Relaxed surfaces of Sn23O44 (C2/m)

Miller indices refer to the conventional cell with roughly a = 110.0 Å, b = 3.2 Å, c = 4.8 Å, beta = 92.5°. A slab's termination, or an adsorbate's site, needn't be the most stable one. Unless it was free, the lattice is the bulk crystal's, which may come from another functional.

A (100) slab (44 O and 23 Sn atoms), relaxed in r2SCAN:
67
Lattice="3.2057 0 0 0 4.7614 0 0 0 66.7023" pbc="T T F"
Sn 0 0.255 7.134
O 1.603 1.254 8.04
O 0 3.581 8.662
Sn 1.603 2.633 9.577
O 0 1.687 10.482
O 1.603 4.077 11.039
Sn 0 0.247 11.954
O 1.603 1.177 12.871
O 0 3.555 13.412
Sn 1.603 2.629 14.331
O 0 1.703 15.252
O 1.603 4.084 15.788
Sn 0 0.247 16.709
O 1.603 1.172 17.631
O 0 3.552 18.164
Sn 1.603 2.628 19.086
O 0 1.704 20.008
O 1.603 4.085 20.541
Sn 0 0.248 21.464
O 1.603 1.171 22.386
O 0 3.552 22.919
Sn 1.603 2.628 23.841
O 0 1.704 24.763
O 1.603 4.085 25.296
Sn 0 0.247 26.219
O 1.603 1.171 27.141
O 0 3.552 27.674
Sn 1.603 2.628 28.596
O 0 1.704 29.519
O 1.603 4.085 30.051
Sn 0 0.247 30.974
O 1.603 1.171 31.896
O 0 3.552 32.429
Sn 1.603 2.628 33.351
O 0 1.704 34.274
O 1.603 4.085 34.806
Sn 0 0.247 35.729
O 1.603 1.171 36.651
O 0 3.551 37.184
Sn 1.603 2.628 38.106
O 0 1.704 39.029
O 1.603 4.085 39.561
Sn 0 0.247 40.484
O 1.603 1.171 41.406
O 0 3.552 41.939
Sn 1.603 2.628 42.861
O 0 1.704 43.784
O 1.603 4.084 44.316
Sn 0 0.247 45.239
O 1.603 1.171 46.161
O 0 3.552 46.694
Sn 1.603 2.627 47.616
O 0 1.703 48.538
O 1.603 4.084 49.072
Sn 0 0.247 49.994
O 1.603 1.172 50.915
O 0 3.553 51.45
Sn 1.603 2.627 52.371
O 0 1.701 53.29
O 1.603 4.079 53.831
Sn 0 0.247 54.748
O 1.603 1.179 55.663
O 0 3.569 56.22
Sn 1.603 2.623 57.125
O 0 1.675 58.04
O 1.603 4.001 58.662
Sn 0 0.24 59.568
